Relaxed crystal structures

Li2PoBr6 (P-31m), relaxed in r2SCAN+rVV10:
{"group": "P-31m", "cell": {"a": 6.79, "c": 6.302}, "sites": [["Li", "2c", "1/3", "2/3", 0], ["Po", "1a", 0, 0, 0], ["Br", "6k", 0.3385, 0, 0.2473]]}

Li3InBr6 (C2/m), relaxed in r2SCAN+rVV10:
{"group": "C2/m", "cell": {"a": 6.778, "b": 11.689, "c": 6.71, "beta": 110.7}, "sites": [["In", "2a", 0, 0, 0], ["Li", "2d", 0, 0.5, 0.5], ["Li", "4h", 0, 0.1523, 0.5], ["Br", "4i", 0.7559, 0, 0.2377], ["Br", "8j", 0.242, 0.1599, 0.2625]]}

LiBiBr6 (R-3), relaxed in r2SCAN+rVV10:
{"group": "R-3", "cell": {"a": 6.621, "c": 18.301}, "sites": [["Bi", "3a", 0, 0, 0], ["Li", "3b", 0, 0, 0.5], ["Br", "18f", 0.3389, 0.0088, 0.0853]]}

LiSbBr6 (R-3), relaxed in r2SCAN+rVV10:
{"group": "R-3", "cell": {"a": 6.575, "c": 18.127}, "sites": [["Sb", "3a", 0, 0, 0], ["Li", "3b", 0, 0, 0.5], ["Br", "18f", 0.3265, 0.0093, 0.0819]]}

LiCuTiBr6 (P1), relaxed in r2SCAN+rVV10:
{"group": "P1", "cell": {"a": 6.556, "b": 6.543, "c": 6.483, "alpha": 101.32, "beta": 99.26, "gamma": 119.97}, "sites": [["Ti", "1a", 0, 0, 0], ["Li", "1a", 0.3445, 0.6662, 0.019], ["Cu", "1a", 0.7855, 0.4525, 0.3627], ["Br", "1a", 0.3911, 0.0684, 0.2693], ["Br", "1a", 0.106, 0.4057, 0.2742], ["Br", "1a", 0.772, 0.7792, 0.2614], ["Br", "1a", 0.6134, 0.9163, 0.7831], ["Br", "1a", 0.9236, 0.5924, 0.7759], ["Br", "1a", 0.2468, 0.2299, 0.7896]]}

LiCuNbBr7 (C2/m), relaxed in r2SCAN+rVV10:
{"group": "C2/m", "cell": {"a": 6.554, "b": 26.496, "c": 6.614, "beta": 109.9}, "sites": [["Li", "4g", 0, 0.0722, 0], ["Cu", "4i", 0.6574, 0, 0.4004], ["Nb", "4h", 0, 0.1501, 0.5], ["Br", "4i", 0.2569, 0, 0.2192], ["Br", "8j", 0.2358, 0.0763, 0.7408], ["Br", "8j", 0.7629, 0.1429, 0.73], ["Br", "8j", 0.2439, 0.2111, 0.74]]}

Li2GeBr4 (P4/mmm), relaxed in r2SCAN+rVV10:
{"group": "P4/mmm", "cell": {"a": 5.437, "c": 5.663}, "sites": [["Ge", "1a", 0, 0, 0], ["Li", "2e", 0, 0.5, 0.5], ["Br", "2f", 0, 0.5, 0], ["Br", "1b", 0, 0, 0.5], ["Br", "1d", 0.5, 0.5, 0.5]]}

Li3GaBr4 (Pm-3m), relaxed in r2SCAN+rVV10:
{"group": "Pm-3m", "cell": {"a": 5.717}, "sites": [["Ga", "1a", 0, 0, 0], ["Li", "3c", 0, 0.5, 0.5], ["Br", "3d", 0.5, 0, 0], ["Br", "1b", 0.5, 0.5, 0.5]]}

LiCuNbBr7 (P1), relaxed in r2SCAN+rVV10:
{"group": "P1", "cell": {"a": 6.516, "b": 6.615, "c": 6.477, "alpha": 99.97, "beta": 99.71, "gamma": 97.73}, "sites": [["Nb", "1a", 0, 0, 0], ["Cu", "1a", 0.3964, 0.8146, 0.5515], ["Li", "1a", 0.5567, 0.3081, 0.1633], ["Br", "1a", 0.5055, 0.494, 0.5105], ["Br", "1a", 0.1993, 0.3248, 0.9178], ["Br", "1a", 0.8048, 0.6774, 0.0667], ["Br", "1a", 0.6595, 0.091, 0.7907], ["Br", "1a", 0.349, 0.9312, 0.2024], ["Br", "1a", 0.0545, 0.7935, 0.6491], ["Br", "1a", 0.9316, 0.2144, 0.3332]]}

LiCuNbBr7 (C2), relaxed in r2SCAN+rVV10:
{"group": "C2", "cell": {"a": 6.573, "b": 26.427, "c": 6.595, "beta": 109.27}, "sites": [["Li", "2a", 0, 0.069, 0], ["Li", "2a", 0, 0.7995, 0], ["Cu", "4c", 0.6426, 1.0027, 0.402], ["Nb", "2b", 0, 0.1497, 0.5], ["Nb", "2b", 0, 0.8609, 0.5], ["Br", "4c", 0.2543, -0.0015, 0.2181], ["Br", "4c", 0.2355, 0.0775, 0.7408], ["Br", "4c", 0.7643, 0.1431, 0.7321], ["Br", "4c", 0.2404, 0.2126, 0.7366], ["Br", "4c", 0.2316, 0.9277, 0.7393], ["Br", "4c", 0.7507, 0.8587, 0.7223], ["Br", "4c", 0.2291, 0.7922, 0.7471]]}

LiCuBr4 (P-1), relaxed in r2SCAN+rVV10:
{"group": "P-1", "cell": {"a": 4.14, "b": 6.181, "c": 5.903, "alpha": 98.16, "beta": 80.77, "gamma": 98.59}, "sites": [["Li", "1a", 0, 0, 0], ["Cu", "1h", 0.5, 0.5, 0.5], ["Br", "2i", 0.4782, 0.1657, 0.2458], ["Br", "2i", 0.0447, 0.341, 0.7356]]}

LiWBr5 (C2/m), relaxed in r2SCAN+rVV10:
{"group": "C2/m", "cell": {"a": 6.74, "b": 17.605, "c": 6.461, "beta": 108.94}, "sites": [["W", "4g", 0, 0.0767, 0], ["Li", "4h", 0, 0.203, 0.5], ["Br", "4i", 0.2646, 0, 0.2804], ["Br", "8j", 0.2352, 0.0941, 0.7788], ["Br", "8j", 0.217, 0.1897, 0.2422]]}
